Relaxed structures: Pd(111) on Ga2O3(01−12) (corundum structure)

The metal film is strained to fit the substrate, and the learned potential PET-MAD placed it. DFT then relaxed the substrate's upper half and the film's two nearest planes, with the rest of the film rigid.

The substrate's slab alone (48 Ga and 72 O atoms), relaxed in r2SCAN+rVV10:
120
Lattice="4.9745 5.311 0 -9.949 10.6219 0 0 0 29.4038" pbc="T T F"
O 0.739 1.563 5.5
O -3.229 4.218 5.5
O 1.745 4.218 5.5
O -4.236 6.874 5.5
O 0.739 6.874 5.5
O -8.204 9.529 5.5
O -3.229 9.529 5.5
O -4.236 12.185 5.5
Ga 0.163 3.334 5.912
Ga -2.653 5.989 5.912
Ga 2.321 5.989 5.912
Ga -4.812 8.645 5.912
Ga 0.163 8.645 5.912
Ga -7.628 11.3 5.912
Ga -2.653 11.3 5.912
Ga -4.812 13.956 5.912
O -1.526 2.147 6.481
O -0.965 4.802 6.48
O 4.01 4.802 6.48
O -6.5 7.458 6.481
O -1.526 7.458 6.481
O -5.939 10.113 6.48
O -0.965 10.113 6.48
O -6.5 12.769 6.481
Ga -0.039 0.983 7.292
Ga -2.451 3.638 7.292
Ga 2.523 3.638 7.292
Ga -5.013 6.294 7.292
Ga -0.039 6.294 7.292
Ga -7.426 8.949 7.292
Ga -2.451 8.949 7.292
Ga -5.013 11.605 7.292
O 0.774 2.899 7.727
O -3.264 5.555 7.727
O 1.711 5.555 7.727
O -4.201 8.21 7.727
O 0.774 8.21 7.727
O -8.238 10.866 7.727
O -3.264 10.866 7.727
O -4.201 13.521 7.727
O -0.767 1.14 9.079
O -1.721 3.795 9.079
O 3.253 3.795 9.079
O -5.742 6.451 9.079
O -0.768 6.451 9.079
O -6.696 9.106 9.079
O -1.721 9.106 9.079
O -5.742 11.761 9.079
Ga 0.002 3.031 9.455
Ga -2.491 5.686 9.455
Ga 2.483 5.686 9.455
Ga -4.972 8.342 9.455
Ga 0.002 8.342 9.455
Ga -7.466 10.997 9.455
Ga -2.491 10.997 9.455
Ga -4.972 13.653 9.455
O 1.511 1.841 10.206
O -3.998 4.496 10.206
O 0.977 4.496 10.206
O -3.464 7.152 10.206
O 1.511 7.152 10.206
O -8.972 9.807 10.206
O -3.998 9.807 10.206
O -3.464 12.463 10.206
Ga 0.002 0.653 10.953
Ga -2.492 3.308 10.954
Ga 2.483 3.308 10.954
Ga -4.972 5.964 10.953
Ga 0.002 5.964 10.953
Ga -7.466 8.62 10.954
Ga -2.492 8.62 10.954
Ga -4.972 11.275 10.953
O -0.768 2.545 11.328
O -1.721 5.2 11.328
O 3.253 5.2 11.328
O -5.742 7.856 11.328
O -0.768 7.856 11.328
O -6.696 10.511 11.328
O -1.721 10.511 11.328
O -5.742 13.167 11.328
O 1.711 3.44 12.68
O -4.202 6.096 12.68
O 0.773 6.096 12.68
O -3.264 8.751 12.68
O 1.711 8.751 12.68
O -9.176 11.406 12.68
O -4.202 11.406 12.68
O -3.264 14.062 12.68
Ga -0.039 2.702 13.114
Ga -2.452 5.358 13.114
Ga 2.522 5.358 13.114
Ga -5.014 8.013 13.114
Ga -0.039 8.013 13.114
Ga -7.427 10.668 13.114
Ga -2.452 10.668 13.114
Ga -5.014 13.324 13.114
O -0.966 4.193 13.926
O -1.526 6.849 13.925
O 3.448 6.849 13.925
O -5.94 9.504 13.926
O -0.966 9.504 13.926
O -6.501 12.159 13.925
O -1.526 12.159 13.925
O -5.94 14.815 13.926
Ga 0.162 0.351 14.493
Ga -2.653 3.007 14.493
Ga 2.321 3.007 14.493
Ga -4.813 5.662 14.493
Ga 0.162 5.662 14.493
Ga -7.628 8.318 14.493
Ga -2.653 8.318 14.493
Ga -4.813 10.973 14.493
O 0.737 2.124 14.905
O -3.229 4.779 14.905
O 1.745 4.779 14.905
O -4.237 7.435 14.905
O 0.737 7.435 14.905
O -8.204 10.09 14.905
O -3.229 10.09 14.905
O -4.237 12.745 14.905

The strained film alone (68 Pd atoms), relaxed in r2SCAN+rVV10:
68
Lattice="4.9745 5.311 0 -9.949 10.6219 0 0 0 29.4038" pbc="T T F"
Pd -0.43 2.434 16.9
Pd 2.204 2.746 16.9
Pd -1.893 4.621 16.9
Pd 0.741 4.933 16.9
Pd 3.374 5.246 16.9
Pd -5.99 6.495 16.9
Pd -3.356 6.808 16.9
Pd -0.723 7.12 16.9
Pd 1.911 7.432 16.9
Pd -7.453 8.682 16.9
Pd -4.819 8.994 16.9
Pd -2.186 9.307 16.9
Pd 0.448 9.619 16.9
Pd -8.916 10.869 16.9
Pd -6.282 11.181 16.9
Pd -3.649 11.494 16.9
Pd -5.112 13.681 16.9
Pd -0.451 0.909 19.229
Pd -1.914 3.096 19.229
Pd 0.719 3.409 19.229
Pd 3.353 3.721 19.229
Pd -3.377 5.283 19.229
Pd -0.744 5.595 19.229
Pd 1.89 5.908 19.229
Pd -4.84 7.47 19.229
Pd -2.207 7.782 19.229
Pd 0.427 8.095 19.229
Pd -6.303 9.657 19.229
Pd -3.67 9.969 19.229
Pd -1.036 10.282 19.229
Pd -7.767 11.844 19.229
Pd -5.133 12.156 19.229
Pd -2.499 12.468 19.229
Pd -3.963 14.655 19.229
Pd 0.717 1.885 21.531
Pd -3.38 3.76 21.531
Pd -0.746 4.072 21.531
Pd 1.887 4.384 21.531
Pd -4.843 5.946 21.531
Pd -2.21 6.259 21.531
Pd 0.424 6.571 21.531
Pd 3.058 6.884 21.531
Pd -6.306 8.133 21.531
Pd -3.673 8.446 21.531
Pd -1.039 8.758 21.531
Pd -7.769 10.32 21.531
Pd -5.136 10.633 21.531
Pd -2.502 10.945 21.531
Pd -6.599 12.819 21.531
Pd -3.965 13.132 21.531
Pd -5.428 15.319 21.531
Pd -0.649 2.51 23.778
Pd 1.985 2.822 23.778
Pd -2.112 4.697 23.778
Pd 0.522 5.009 23.778
Pd 3.155 5.322 23.778
Pd -3.575 6.884 23.778
Pd -0.941 7.196 23.778
Pd 1.692 7.508 23.778
Pd -7.672 8.758 23.778
Pd -5.038 9.071 23.778
Pd -2.405 9.383 23.778
Pd 0.229 9.695 23.778
Pd -9.135 10.945 23.778
Pd -6.501 11.257 23.778
Pd -3.868 11.57 23.778
Pd -1.234 11.882 23.778
Pd -5.331 13.757 23.778
